Relaxed point defects in Ti6C5 (C2/m)

Each is one defect in a periodic cell, named by the atoms that it adds and removes. Nearby atoms may have rearranged, and its site needn't be the most stable one. Unless it was free, the lattice is the bulk crystal's, which may come from another functional.

Cu in place of one Ti atom (C40CuTi47), relaxed in r2SCAN:
88
Lattice="3.572 0 -10.0083 -10.6329 0 -0.0057 3.5305 9.1807 5.007" pbc="T T T"
Ti -3.421 0.001 -8.842
Ti 1.927 0.011 -8.829
Ti -0.906 1.615 -8.78
Cu -6.261 1.662 -8.781
C -2.651 1.53 -7.518
C 2.637 1.515 -7.478
C -5.259 3.083 -7.485
C 0.018 3.059 -7.509
Ti 3.618 2.968 -6.253
Ti -7.176 0.011 -6.199
Ti -4.37 1.62 -6.246
Ti 0.95 1.618 -6.227
Ti -1.708 2.983 -6.236
Ti -4.513 4.589 -6.186
Ti 0.806 4.594 -6.183
Ti -1.703 6.201 -6.235
Ti 3.607 6.205 -6.229
C 1.781 0 -5.001
C -6.189 1.533 -5.026
C -0.873 1.531 -5.008
C -3.533 3.064 -5.006
C 1.787 3.064 -5.001
C -0.874 4.59 -5.003
C 4.438 4.59 -5.001
C -3.533 6.116 -5.009
C 1.783 6.121 -5.001
C -0.88 7.66 -5.002
C 4.442 7.653 -4.999
Ti -5.211 0.001 -3.833
Ti -8.017 1.614 -3.775
Ti -2.701 1.609 -3.782
Ti -5.357 2.981 -3.782
Ti -0.047 2.98 -3.774
Ti -2.556 4.591 -3.825
Ti 2.759 4.59 -3.819
Ti -5.365 6.205 -3.774
Ti -0.041 6.203 -3.77
Ti -2.703 7.572 -3.785
Ti 2.616 7.576 -3.772
C -4.42 1.535 -2.508
C 0.895 1.529 -2.484
C -7.083 3.056 -2.509
C -1.763 3.053 -2.503
C -1.769 6.122 -2.5
C 3.558 6.12 -2.498
C 0.898 7.644 -2.497
C -4.416 7.665 -2.512
Ti -8.961 0.001 -1.16
Ti -6.128 1.612 -1.243
Ti -0.815 1.623 -1.213
Ti -3.484 2.982 -1.234
Ti 1.826 2.955 -1.202
Ti -6.294 4.589 -1.184
Ti -0.984 4.598 -1.186
Ti -3.489 6.21 -1.23
Ti 1.827 6.199 -1.229
Ti -0.826 7.568 -1.227
Ti 4.48 7.568 -1.223
Ti 1.678 9.179 -1.182
C -0.013 3.113 -0.053
C -7.921 1.498 -0.039
C -2.638 1.533 0.004
C -5.313 3.062 0
C -7.981 4.572 0.001
C -2.664 4.594 0
C -5.318 6.119 -0.003
C 0 6.125 0.006
C 2.66 7.647 0.006
C -2.659 7.653 0.001
C 0.002 9.177 0
Ti -7.17 2.944 1.221
Ti -1.797 2.973 1.23
Ti -4.336 4.591 1.182
Ti 0.969 4.557 1.18
Ti -7.143 6.194 1.223
Ti -1.831 6.208 1.228
Ti -4.485 7.577 1.226
Ti 0.83 7.564 1.23
Ti 3.636 9.179 1.186
C -3.551 6.123 2.505
C 1.768 6.123 2.507
C -6.208 7.648 2.498
C -0.89 7.648 2.505
Ti -2.615 7.569 3.774
Ti 2.696 7.559 3.768
Ti -0.098 9.18 3.823
C -7.119 9.128 4.974
C -1.775 9.178 5.002

Cu in place of one C atom (C39CuTi48), relaxed in r2SCAN:
88
Lattice="3.572 0 -10.0083 -10.6329 0 -0.0057 3.5305 9.1807 5.007" pbc="T T T"
Ti -6.068 1.615 -8.9
Ti -3.414 0.003 -8.834
Ti -0.895 1.616 -8.781
C -2.637 1.529 -7.509
Cu 2.679 1.458 -7.506
C -5.302 3.054 -7.515
C 0.027 3.054 -7.503
Ti -1.861 0.003 -6.184
Ti -4.38 1.616 -6.237
Ti -1.736 3.003 -6.237
Ti -4.48 4.597 -6.192
Ti 0.807 4.578 -6.186
Ti -1.701 6.195 -6.229
Ti 3.607 6.186 -6.245
Ti 0.793 1.615 -6.119
Ti 3.676 3.105 -6.132
C -6.181 1.532 -4.99
C -0.901 1.541 -4.977
C -3.529 3.064 -5.002
C 1.779 3.066 -4.993
C -6.173 4.602 -4.987
C -0.879 4.6 -5
C -3.526 6.118 -5.008
C 1.785 6.117 -5.004
C 4.437 7.626 -5.041
C -0.871 7.655 -5.005
C 1.788 9.177 -5.005
Ti 5.338 9.061 -3.959
Ti -8.022 1.617 -3.782
Ti -2.7 1.618 -3.78
Ti -5.342 2.98 -3.757
Ti -2.56 4.598 -3.822
Ti 2.754 4.603 -3.799
Ti -5.347 6.178 -3.771
Ti -0.045 6.205 -3.778
Ti -2.711 7.589 -3.773
Ti 2.611 7.561 -3.78
Ti -0.048 3.003 -3.749
C -4.423 1.524 -2.505
C 0.893 1.529 -2.502
C -7.076 3.065 -2.505
C -1.771 3.065 -2.504
C -1.764 6.131 -2.503
C 3.55 6.131 -2.501
C -4.423 7.675 -2.505
C 0.893 7.653 -2.502
Ti -3.505 2.98 -1.253
Ti 1.834 3.003 -1.255
Ti -6.147 1.618 -1.23
Ti -0.825 1.617 -1.227
Ti -6.287 4.598 -1.188
Ti -0.968 4.603 -1.205
Ti -3.5 6.178 -1.238
Ti 1.831 6.205 -1.226
Ti -0.825 7.561 -1.224
Ti 4.497 7.589 -1.231
Ti -3.552 9.061 -1.045
C -7.946 1.541 -0.033
C -2.666 1.532 -0.02
C -5.318 3.064 -0.008
C 0.007 3.066 -0.011
C -2.674 4.602 -0.023
C 2.665 4.6 -0.004
C -5.321 6.118 -0.002
C 0.001 6.117 0
C -2.651 7.626 0.036
C 2.657 7.655 0
C -5.316 9.177 0.022
C -0.002 9.177 0.001
Ti -1.89 3.105 1.128
Ti -7.111 3.003 1.227
Ti -4.367 4.597 1.182
Ti 0.979 4.578 1.182
Ti -7.146 6.195 1.219
Ti -1.821 6.186 1.241
Ti -4.496 7.549 1.247
Ti 0.835 7.565 1.229
Ti -1.668 9.177 1.206
Ti 3.625 9.172 1.209
C -3.551 6.117 2.507
C 1.765 6.117 2.497
C -6.209 7.639 2.499
C -0.893 7.639 2.502
Ti 2.71 7.549 3.758
Ti -2.621 7.565 3.775
Ti -5.411 9.172 3.795
Ti -0.118 9.177 3.798
C 3.53 9.177 4.982

Al in place of one Ti atom (AlC40Ti47), relaxed in r2SCAN:
88
Lattice="3.572 0 -10.0083 -10.6329 0 -0.0057 3.5305 9.1807 5.007" pbc="T T T"
Ti -3.427 0.005 -8.833
Ti 1.906 0.003 -8.828
Al -6.229 1.617 -8.794
Ti -0.907 1.615 -8.78
C -2.642 1.534 -7.512
C 2.677 1.526 -7.498
C -5.286 3.058 -7.504
C 0.024 3.06 -7.507
Ti -7.166 0.012 -6.201
Ti -1.848 0.002 -6.189
Ti -4.368 1.619 -6.246
Ti 0.961 1.615 -6.233
Ti -1.701 2.981 -6.232
Ti 3.615 2.98 -6.236
Ti -4.509 4.588 -6.189
Ti 0.811 4.593 -6.184
Ti -1.701 6.2 -6.234
Ti 3.615 6.204 -6.229
C -3.527 0 -5.005
C 1.787 0.001 -5.004
C -6.187 1.534 -5.016
C -0.87 1.53 -5.006
C -3.529 3.064 -5.008
C 1.789 3.064 -5.001
C -0.871 4.591 -5.003
C 4.444 4.592 -5.001
C -3.529 6.121 -5.008
C 1.787 6.122 -5.001
C -0.873 7.658 -5.004
C 4.447 7.656 -5
C -3.525 9.167 -5.007
Ti -5.21 0.003 -3.827
Ti 0.109 0 -3.821
Ti -8.015 1.615 -3.777
Ti -2.698 1.611 -3.779
Ti -5.354 2.982 -3.777
Ti -0.042 2.979 -3.776
Ti -2.551 4.593 -3.821
Ti 2.763 4.592 -3.816
Ti -5.357 6.205 -3.776
Ti -0.04 6.203 -3.772
Ti -2.697 7.579 -3.781
Ti 2.618 7.574 -3.772
C -4.421 1.533 -2.504
C 0.898 1.531 -2.492
C -7.08 3.059 -2.506
C -1.761 3.057 -2.501
C -1.764 6.124 -2.503
C 3.557 6.124 -2.498
C -4.418 7.661 -2.508
C 0.897 7.651 -2.499
Ti -3.63 0.001 -1.183
Ti -6.14 1.613 -1.233
Ti -0.816 1.623 -1.214
Ti -3.485 2.982 -1.23
Ti 1.83 2.967 -1.21
Ti -6.292 4.592 -1.184
Ti -0.976 4.594 -1.177
Ti -3.485 6.208 -1.231
Ti 1.827 6.205 -1.226
Ti -0.83 7.578 -1.231
Ti 4.486 7.57 -1.223
C -5.31 0 -0.002
C -7.96 1.518 -0.006
C -2.645 1.532 0.004
C -5.312 3.062 0.001
C -0.005 3.086 -0.028
C -7.976 4.582 0.001
C -2.659 4.595 0
C -5.313 6.121 -0.003
C 0.003 6.124 0.004
C -2.655 7.654 -0.001
C 2.661 7.651 0.004
Ti -7.147 2.969 1.222
Ti -1.806 2.974 1.232
Ti -4.335 4.593 1.183
Ti 0.976 4.571 1.184
Ti -7.142 6.201 1.226
Ti -1.826 6.207 1.227
Ti -4.481 7.574 1.226
Ti 0.832 7.568 1.231
C -3.549 6.124 2.503
C 1.769 6.122 2.505
C -6.207 7.652 2.5
C -0.89 7.65 2.505
Ti -2.613 7.569 3.776
Ti 2.704 7.568 3.779
Ti -5.42 9.178 3.824

Al in place of one C atom (AlC39Ti48), relaxed in r2SCAN:
88
Lattice="3.572 0 -10.0083 -10.6329 0 -0.0057 3.5305 9.1807 5.007" pbc="T T T"
Ti -6.051 1.619 -8.92
Ti -3.409 0.001 -8.836
Ti -0.89 1.609 -8.777
C -2.637 1.526 -7.509
Al 2.679 1.469 -7.506
C -5.289 3.063 -7.515
C 0.014 3.063 -7.503
Ti -1.866 0.001 -6.182
Ti -4.385 1.609 -6.241
Ti -1.739 3.002 -6.238
Ti -4.478 4.596 -6.192
Ti 0.812 4.577 -6.188
Ti -1.699 6.194 -6.228
Ti 3.607 6.185 -6.247
Ti 0.776 1.619 -6.098
Ti 3.689 3.119 -6.113
C -6.176 1.529 -4.974
C -0.91 1.544 -4.968
C -3.529 3.062 -5.001
C 1.774 3.072 -4.978
C -6.165 4.609 -4.977
C -0.878 4.6 -4.999
C -3.523 6.12 -5.01
C 1.784 6.118 -5.004
C 4.433 7.616 -5.05
C -0.87 7.654 -5.004
Ti 5.33 9.043 -3.983
Ti -8.02 1.618 -3.779
Ti -2.703 1.618 -3.779
Ti -5.343 2.978 -3.759
Ti -2.559 4.601 -3.823
Ti 2.756 4.604 -3.797
Ti -5.347 6.181 -3.77
Ti -0.046 6.204 -3.779
Ti -2.707 7.597 -3.771
Ti 2.608 7.558 -3.781
Ti -0.048 3.008 -3.744
C -4.423 1.526 -2.505
C 0.893 1.53 -2.502
C -7.075 3.065 -2.501
C -1.772 3.065 -2.509
C -1.762 6.133 -2.505
C 3.548 6.133 -2.499
C -4.423 7.657 -2.505
C 0.893 7.654 -2.502
Ti -3.504 2.978 -1.251
Ti 1.834 3.008 -1.26
Ti -6.144 1.618 -1.231
Ti -0.827 1.618 -1.23
Ti -6.288 4.601 -1.187
Ti -0.97 4.604 -1.207
Ti -3.5 6.181 -1.24
Ti 1.832 6.204 -1.225
Ti -0.822 7.558 -1.223
Ti 4.493 7.597 -1.233
Ti -3.544 9.043 -1.022
C -7.937 1.544 -0.042
C -2.671 1.529 -0.036
C -5.318 3.062 -0.009
C 0.012 3.072 -0.026
C -2.682 4.609 -0.033
C 2.664 4.6 -0.005
C -5.324 6.12 0
C 0.002 6.118 0
C -2.647 7.616 0.046
C 2.656 7.654 0
C -5.317 9.172 0.036
C -0.001 9.176 0.002
Ti -1.903 3.119 1.109
Ti -7.108 3.002 1.228
Ti -4.369 4.596 1.182
Ti 0.974 4.577 1.184
Ti -7.148 6.194 1.218
Ti -1.821 6.185 1.243
Ti 0.834 7.563 1.229
Ti -1.667 9.179 1.21
Ti 3.624 9.172 1.21
Ti -4.501 7.547 1.251
C -3.551 6.117 2.508
C 1.765 6.117 2.496
C -6.209 7.637 2.499
C -0.893 7.637 2.502
Ti 2.715 7.547 3.753
Ti -2.62 7.563 3.775
Ti -5.41 9.172 3.794
Ti -0.118 9.179 3.794
C -1.785 9.176 5.002
C 3.531 9.172 4.968

Rh in place of one Ti atom (C40RhTi47), relaxed in r2SCAN:
88
Lattice="3.572 0 -10.0083 -10.6329 0 -0.0057 3.5305 9.1807 5.007" pbc="T T T"
C -1.748 0 -10.01
Ti 1.902 0.001 -8.826
Rh -6.224 1.593 -8.771
Ti -0.912 1.615 -8.78
C -2.647 1.535 -7.516
C 2.659 1.525 -7.491
C -5.282 3.075 -7.494
C 0.02 3.059 -7.514
Ti -7.161 0.001 -6.195
Ti -1.852 0 -6.188
Ti -4.366 1.606 -6.239
Ti 0.974 1.616 -6.246
Ti -1.699 2.977 -6.237
Ti 3.619 2.97 -6.247
Ti -4.52 4.578 -6.204
Ti 0.807 4.596 -6.185
Ti -1.703 6.203 -6.235
Ti 3.609 6.211 -6.229
C -3.53 -0.001 -5.007
C 1.788 0 -5.009
C -6.188 1.534 -5.02
C -0.867 1.53 -5.013
C -3.534 3.061 -5.011
C 1.79 3.063 -5.004
C -0.874 4.59 -5.006
C 4.44 4.591 -5.004
C -3.533 6.12 -5.009
C 1.784 6.12 -5.001
C -0.881 7.659 -5.002
C 4.443 7.657 -5
C 7.095 9.163 -5.009
Ti -5.213 0.001 -3.828
Ti 0.109 0.003 -3.83
Ti -8.014 1.615 -3.779
Ti -2.703 1.609 -3.779
Ti -5.357 2.979 -3.777
Ti -0.045 2.978 -3.781
Ti -2.555 4.588 -3.83
Ti 2.759 4.592 -3.825
Ti -5.365 6.201 -3.776
Ti -0.042 6.201 -3.772
Ti -2.7 7.567 -3.776
Ti 2.614 7.572 -3.772
Ti 0.102 9.179 -3.819
C -4.429 1.535 -2.504
C 0.895 1.533 -2.488
C -7.089 3.054 -2.506
C -1.766 3.054 -2.507
C -1.769 6.119 -2.5
C 3.555 6.12 -2.498
C 0.892 7.647 -2.498
C -4.419 7.662 -2.511
Ti -3.64 0.003 -1.182
Ti -6.149 1.61 -1.231
Ti -0.822 1.62 -1.224
Ti -3.492 2.981 -1.237
Ti 1.824 2.971 -1.215
Ti -6.294 4.592 -1.186
Ti -0.978 4.589 -1.18
Ti -3.488 6.205 -1.23
Ti 1.83 6.203 -1.23
Ti -0.82 7.556 -1.217
Ti 4.484 7.565 -1.224
C -0.014 3.105 -0.051
C -7.957 1.517 -0.011
C -2.642 1.534 0.002
C -5.32 3.061 0.003
C -7.982 4.575 0.001
C -2.662 4.592 0.001
C -5.318 6.119 -0.003
C 0.003 6.125 0.009
C -2.657 7.653 -0.001
C 2.662 7.653 0.005
Ti -7.152 2.962 1.225
Ti -1.802 2.977 1.222
Ti -4.334 4.592 1.182
Ti 0.972 4.57 1.179
Ti -7.142 6.205 1.224
Ti -1.831 6.207 1.232
Ti -4.484 7.573 1.226
Ti 0.831 7.565 1.233
C -3.551 6.123 2.503
C 1.769 6.129 2.505
C -6.209 7.654 2.501
C -0.891 7.65 2.507
Ti -2.618 7.568 3.777
Ti 2.701 7.571 3.779
Ti -5.42 9.178 3.83

Rh in place of one C atom (C39RhTi48), relaxed in r2SCAN:
88
Lattice="3.572 0 -10.0083 -10.6329 0 -0.0057 3.5305 9.1807 5.007" pbc="T T T"
Ti -6.111 1.669 -8.885
Ti -3.421 0.017 -8.834
Ti -0.91 1.623 -8.792
Rh 2.676 0.998 -7.501
C -2.635 1.54 -7.508
C -5.291 3.056 -7.517
C 0.021 3.057 -7.499
Ti 3.59 6.148 -6.266
Ti -1.848 0.018 -6.182
Ti -4.359 1.623 -6.224
Ti -1.732 3.009 -6.231
Ti 3.638 3.023 -6.18
Ti -4.492 4.595 -6.196
Ti 0.791 4.598 -6.173
Ti -1.711 6.202 -6.218
Ti 0.837 1.672 -6.129
C 4.393 7.576 -5.1
C -3.512 0.001 -4.992
C -0.898 1.552 -4.977
C -3.53 3.077 -5.002
C 1.783 3.083 -4.979
C -0.886 4.611 -4.992
C 4.443 4.589 -5.006
C -3.537 6.13 -5.004
C 1.773 6.115 -5
C -0.881 7.671 -4.997
C -8.814 0.001 -4.919
C -6.157 1.546 -4.946
Ti 5.238 9.064 -4.138
Ti 0.112 0.003 -3.808
Ti -2.695 1.632 -3.776
Ti -5.338 3.006 -3.753
Ti -0.056 3.019 -3.753
Ti -2.57 4.62 -3.814
Ti 2.759 4.608 -3.807
Ti -5.359 6.195 -3.79
Ti -0.057 6.221 -3.767
Ti -2.73 7.619 -3.774
Ti 2.599 7.562 -3.794
Ti -8.02 1.636 -3.742
C -4.421 1.546 -2.504
C 0.896 1.551 -2.501
C -7.067 3.084 -2.502
C -1.774 3.084 -2.506
C -1.773 6.151 -2.495
C 3.565 6.152 -2.507
C 0.896 7.66 -2.501
C -4.42 7.784 -2.504
Ti -0.821 1.636 -1.267
Ti -3.504 3.006 -1.254
Ti -8.952 0.003 -1.2
Ti -6.146 1.632 -1.231
Ti 1.847 3.018 -1.249
Ti -6.271 4.62 -1.194
Ti -0.967 4.608 -1.195
Ti -3.482 6.195 -1.218
Ti 1.849 6.221 -1.235
Ti -0.807 7.562 -1.208
Ti 4.523 7.62 -1.229
Ti -3.441 9.063 -0.867
C -0.025 0.001 -0.091
C -2.684 1.546 -0.062
C -5.329 0.002 -0.016
C -7.945 1.551 -0.03
C -5.312 3.077 -0.005
C 0.008 3.081 -0.023
C -7.956 4.611 -0.016
C -2.651 4.589 0.004
C -5.304 6.13 -0.004
C 0.019 6.114 -0.002
C 2.674 7.671 -0.005
C -2.6 7.576 0.098
Ti -7.111 3.008 1.224
Ti -1.847 3.023 1.178
Ti -4.349 4.595 1.188
Ti 1 4.597 1.171
Ti -7.13 6.201 1.21
Ti 0.852 7.564 1.227
Ti -1.626 9.173 1.246
Ti -1.798 6.147 1.265
Ti -4.487 7.538 1.278
C -3.553 6.105 2.52
C 1.773 6.104 2.486
C -6.206 7.644 2.5
C -0.89 7.626 2.503
Ti 2.708 7.537 3.727
Ti -2.632 7.564 3.78
Ti -0.154 9.174 3.761

Mo in place of one Ti atom (C40MoTi47), relaxed in r2SCAN:
88
Lattice="3.572 0 -10.0083 -10.6329 0 -0.0057 3.5305 9.1807 5.007" pbc="T T T"
C -7.059 0 -10.012
Ti -3.417 0 -8.835
Ti 1.895 0 -8.824
Ti -6.219 1.609 -8.785
Ti -0.914 1.61 -8.782
C -2.639 1.532 -7.509
C 2.673 1.538 -7.507
C -5.298 3.061 -7.509
C 0.017 3.062 -7.509
Mo -7.202 0 -6.173
Ti -1.848 0 -6.191
Ti -4.357 1.61 -6.242
Ti 0.948 1.617 -6.235
Ti -1.701 2.979 -6.234
Ti 3.615 2.98 -6.232
Ti -4.507 4.593 -6.188
Ti 0.808 4.595 -6.188
Ti -1.703 6.203 -6.238
Ti 3.616 6.208 -6.232
C -3.531 0 -5.008
C 1.781 0 -5.005
C -6.193 1.528 -5.009
C -0.875 1.532 -5.004
C -3.531 3.06 -5.009
C 1.786 3.06 -5.005
C -0.872 4.591 -5.004
C 4.444 4.594 -5.003
C -3.529 6.122 -5.004
C 1.787 6.122 -5.005
C -0.873 7.652 -5.004
C 4.446 7.655 -5.004
Ti -5.214 0 -3.832
Ti 0.107 0 -3.825
Ti -8.017 1.617 -3.777
Ti -2.697 1.61 -3.779
Ti -5.364 2.968 -3.786
Ti -0.043 2.982 -3.774
Ti -2.556 4.591 -3.823
Ti 2.766 4.597 -3.821
Ti -5.352 6.212 -3.772
Ti -0.04 6.201 -3.777
Ti -2.689 7.572 -3.778
Ti 2.617 7.57 -3.775
C -4.421 1.531 -2.505
C 0.893 1.535 -2.499
C -7.082 3.061 -2.505
C -1.763 3.058 -2.504
C -1.767 6.12 -2.502
C 3.547 6.119 -2.502
C -4.429 7.643 -2.505
C 0.891 7.649 -2.502
Ti -8.947 0 -1.187
Ti -3.633 0 -1.186
Ti -6.147 1.61 -1.233
Ti -0.827 1.61 -1.231
Ti -3.487 2.973 -1.231
Ti 1.828 2.977 -1.231
Ti -6.295 4.586 -1.187
Ti -0.976 4.588 -1.181
Ti -3.487 6.2 -1.231
Ti 1.83 6.202 -1.227
Ti -0.826 7.571 -1.235
Ti 4.478 7.564 -1.228
C -5.315 0 -0.004
C -7.975 1.529 -0.003
C -2.656 1.525 -0.002
C -5.315 3.059 -0.004
C 0.002 3.058 0.003
C -7.974 4.59 -0.003
C -2.658 4.587 -0.002
C -5.316 6.12 -0.003
C -0.001 6.121 -0.002
C 2.655 7.649 0.003
C -2.663 7.653 -0.002
Ti -7.142 2.979 1.224
Ti -1.822 2.968 1.235
Ti -4.336 4.584 1.181
Ti 0.975 4.59 1.184
Ti -7.146 6.199 1.227
Ti -1.833 6.213 1.221
Ti -4.486 7.564 1.23
Ti 0.833 7.571 1.228
C -3.551 6.12 2.502
C 1.768 6.123 2.503
C -6.21 7.646 2.502
C -0.89 7.649 2.502
Ti -2.617 7.571 3.774
Ti 2.704 7.571 3.776

Mo in place of one C atom (C39MoTi48), relaxed in r2SCAN:
88
Lattice="3.572 0 -10.0083 -10.6329 0 -0.0057 3.5305 9.1807 5.007" pbc="T T T"
C -1.752 0.002 -10.004
Ti -3.464 0.002 -8.831
Ti 1.813 0.002 -8.777
Ti -0.927 1.609 -8.759
Ti -6.256 1.711 -8.673
C -2.659 1.527 -7.495
C 2.658 1.533 -7.502
C -5.311 3.073 -7.491
C -0.007 3.058 -7.487
Ti -7.184 0.002 -6.202
Ti -1.867 0.002 -6.169
Ti -4.378 1.612 -6.213
Ti 0.926 1.606 -6.222
Ti -1.72 2.975 -6.222
Ti 3.589 3.008 -6.21
Ti -4.52 4.574 -6.17
Ti 0.783 4.589 -6.176
Ti -1.728 6.235 -6.209
Ti 3.583 6.173 -6.214
C -3.548 0.002 -4.99
C 1.774 0.002 -4.998
C -6.204 1.537 -5.004
C -0.889 1.527 -4.987
C -3.546 3.056 -4.995
C 1.756 3.079 -5.003
C -0.893 4.59 -4.993
C 4.425 4.586 -4.984
C -3.572 6.083 -4.971
C 1.776 6.103 -4.971
C -0.928 7.702 -5.017
C 4.441 7.65 -4.988
Ti -5.243 0.002 -3.801
Ti 0.107 0.002 -3.769
Ti -2.722 1.614 -3.771
Ti -8.01 1.665 -3.849
Ti -5.369 2.993 -3.771
Ti -0.058 2.989 -3.772
Ti -2.57 4.578 -3.819
Ti 2.74 4.593 -3.796
Ti -5.384 6.193 -3.759
Ti -0.049 6.2 -3.756
Ti 2.603 7.575 -3.752
Ti -2.726 7.472 -3.666
C -4.422 1.542 -2.495
C -7.089 3.068 -2.495
C -1.781 3.079 -2.497
C -1.78 6.111 -2.484
C 3.523 6.126 -2.48
C -4.444 7.65 -2.501
C 0.872 7.657 -2.488
C 0.892 1.483 -2.434
Ti -8.01 0.002 -1.817
Ti -3.626 0.002 -1.165
Ti -6.077 1.672 -1.213
Ti -0.947 1.718 -1.242
Ti 1.803 2.949 -1.202
Ti -3.52 3.011 -1.213
Ti -6.319 4.595 -1.174
Ti -0.989 4.61 -1.163
Ti -3.514 6.176 -1.209
Ti 1.81 6.209 -1.215
Ti -0.847 7.572 -1.206
Ti 4.456 7.578 -1.215
Mo -9.68 0.002 -0.675
C -8.031 1.482 -0.015
C -2.662 1.534 0.014
C -5.326 3.081 0.03
C -0.042 3.101 0.036
C -2.678 4.598 0.017
C 2.637 4.594 0.014
C -5.347 6.105 -0.001
C -0.015 6.128 0.012
C -2.673 7.647 0.003
C 2.642 7.657 0.02
Ti -7.151 2.984 1.245
Ti -1.854 2.991 1.248
Ti -4.362 4.591 1.206
Ti 0.961 4.606 1.188
Ti -7.161 6.195 1.23
Ti -1.838 6.191 1.236
Ti -4.48 7.519 1.158
Ti 0.808 7.57 1.236
C -3.558 6.116 2.512
C 1.75 6.105 2.51
C -0.892 7.642 2.512
C -6.211 7.701 2.568
Ti -2.547 7.511 3.794
Ti 2.584 7.466 3.766

Zr in place of one Ti atom (C40Ti47Zr), relaxed in r2SCAN:
88
Lattice="3.572 0 -10.0083 -10.6329 0 -0.0057 3.5305 9.1807 5.007" pbc="T T T"
C -1.748 0.002 -10.007
Ti 1.878 0.002 -8.85
Ti -3.434 0.002 -8.821
Ti -6.234 1.631 -8.802
Ti -0.916 1.612 -8.781
C -2.635 1.534 -7.506
C 2.654 1.589 -7.545
C -5.29 3.065 -7.511
C 0.017 3.064 -7.508
Zr -7.085 0.002 -6.241
Ti -1.847 0.002 -6.185
Ti -4.346 1.632 -6.223
Ti 0.951 1.622 -6.235
Ti -1.698 2.983 -6.234
Ti 3.617 3.016 -6.228
Ti -4.501 4.596 -6.194
Ti 0.81 4.594 -6.185
Ti -1.701 6.2 -6.236
Ti 3.614 6.204 -6.232
C -3.523 0.002 -5
C 1.757 0.001 -4.981
C -0.871 1.534 -5.004
C -6.155 1.588 -4.965
C -3.52 3.071 -5.001
C 1.788 3.067 -5.002
C -0.868 4.592 -5.004
C 4.445 4.596 -5.003
C -3.528 6.115 -5.017
C 1.786 6.123 -5.001
C -0.872 7.651 -5.005
C 4.441 7.653 -5.008
Ti -5.191 0.002 -3.8
Ti 0.099 0.002 -3.816
Ti -8.013 1.622 -3.773
Ti -2.691 1.615 -3.773
Ti -5.342 3.006 -3.76
Ti -0.038 2.983 -3.775
Ti -2.549 4.59 -3.823
Ti 2.76 4.596 -3.817
Ti -5.366 6.191 -3.792
Ti -0.04 6.202 -3.775
Ti -2.704 7.553 -3.795
Ti 2.615 7.572 -3.774
C -4.418 1.536 -2.497
C 0.895 1.535 -2.501
C -7.08 3.066 -2.5
C -1.761 3.061 -2.504
C -1.759 6.119 -2.504
C 3.548 6.121 -2.5
C -4.448 7.595 -2.543
C 0.896 7.65 -2.499
Ti -8.95 0.002 -1.188
Ti -3.635 0.002 -1.182
Ti -6.147 1.612 -1.227
Ti -0.83 1.614 -1.235
Ti -3.489 2.98 -1.23
Ti 1.83 2.984 -1.229
Ti -6.292 4.59 -1.183
Ti -0.97 4.588 -1.187
Ti -3.485 6.168 -1.227
Ti 1.832 6.201 -1.227
Ti -0.815 7.552 -1.216
Ti 4.482 7.562 -1.228
C 0 0.002 -0.007
C -7.974 1.532 -0.004
C -2.661 1.531 -0.007
C -5.317 3.061 0
C 0.002 3.069 -0.011
C -7.971 4.592 -0.003
C -2.658 4.588 -0.002
C -5.314 6.117 0
C 0.011 6.113 0.006
C -2.625 7.596 0.042
C 2.659 7.65 0.003
Ti -7.142 2.982 1.227
Ti -1.835 2.993 1.215
Ti -4.343 4.588 1.184
Ti 0.982 4.594 1.184
Ti -7.141 6.2 1.227
Ti -1.812 6.178 1.247
Ti -4.483 7.562 1.234
Ti 0.839 7.569 1.234
C -3.549 6.119 2.507
C 1.769 6.123 2.503
C -6.208 7.649 2.501
C -0.887 7.648 2.51
Ti -2.617 7.572 3.78
Ti 2.7 7.57 3.772

Zr in place of one C atom (C39Ti48Zr), relaxed in r2SCAN:
88
Lattice="3.572 0 -10.0083 -10.6329 0 -0.0057 3.5305 9.1807 5.007" pbc="T T T"
C -1.748 0.002 -10.006
Ti -3.443 0.002 -8.83
Ti 1.821 0.002 -8.786
Ti -0.925 1.611 -8.764
Ti -6.243 1.747 -8.621
C -2.661 1.529 -7.495
C 2.654 1.542 -7.492
C -5.307 3.091 -7.479
C -0.005 3.054 -7.488
Ti -7.183 0.002 -6.205
Ti -1.865 0.002 -6.172
Ti -4.374 1.617 -6.207
Ti 0.93 1.609 -6.222
Ti -1.717 2.978 -6.226
Ti 3.587 3.011 -6.196
Ti -4.518 4.575 -6.165
Ti 0.787 4.592 -6.178
Ti -1.724 6.22 -6.215
Ti 3.57 6.166 -6.213
C -3.548 0.002 -4.991
C 1.777 0.002 -5.002
C -6.199 1.536 -5.004
C -0.889 1.53 -4.986
C -3.543 3.06 -4.996
C 1.759 3.082 -5.007
C -0.89 4.593 -4.995
C 4.427 4.588 -4.98
C -3.559 6.11 -4.983
C 1.777 6.101 -4.97
C 4.431 7.644 -4.987
C -0.918 7.703 -5.02
Ti -5.253 0.002 -3.791
Ti 0.11 0.002 -3.793
Ti -2.725 1.616 -3.776
Ti -8.003 1.656 -3.844
Ti -5.366 2.997 -3.768
Ti -0.05 2.994 -3.781
Ti -2.572 4.578 -3.825
Ti 2.741 4.59 -3.794
Ti -5.385 6.192 -3.761
Ti -0.039 6.197 -3.763
Ti 2.606 7.573 -3.757
Ti -2.712 7.437 -3.614
C -4.42 1.541 -2.498
C -7.087 3.069 -2.497
C -1.789 3.095 -2.505
C -1.776 6.093 -2.472
C 3.526 6.13 -2.481
C -4.449 7.642 -2.491
C 0.869 7.655 -2.488
C 0.897 1.478 -2.44
Ti -8.03 0.002 -1.818
Ti -0.987 1.748 -1.278
Ti -3.622 0.002 -1.165
Ti -6.082 1.662 -1.221
Ti -3.533 3.018 -1.212
Ti 1.807 2.964 -1.208
Ti -6.315 4.592 -1.177
Ti -0.987 4.609 -1.158
Ti -3.515 6.173 -1.195
Ti 1.813 6.206 -1.218
Ti -0.843 7.567 -1.2
Ti 4.461 7.575 -1.215
Zr -9.757 0.002 -0.606
C -8.02 1.481 -0.018
C -2.672 1.54 0.014
C -5.326 3.083 0.031
C -0.029 3.074 0.024
C -2.676 4.596 0.022
C 2.641 4.591 0.012
C -5.344 6.102 -0.006
C -0.013 6.124 0.011
C -2.668 7.648 0.003
C 2.641 7.654 0.021
Ti -7.142 2.987 1.239
Ti -1.854 2.992 1.246
Ti -4.362 4.594 1.207
Ti 0.958 4.606 1.182
Ti -7.152 6.189 1.22
Ti -1.836 6.187 1.239
Ti -4.472 7.528 1.163
Ti 0.806 7.568 1.231
C -3.557 6.115 2.51
C 1.742 6.089 2.502
C -0.889 7.643 2.509
C -6.205 7.706 2.561
Ti 2.544 7.436 3.729
Ti -2.552 7.522 3.786
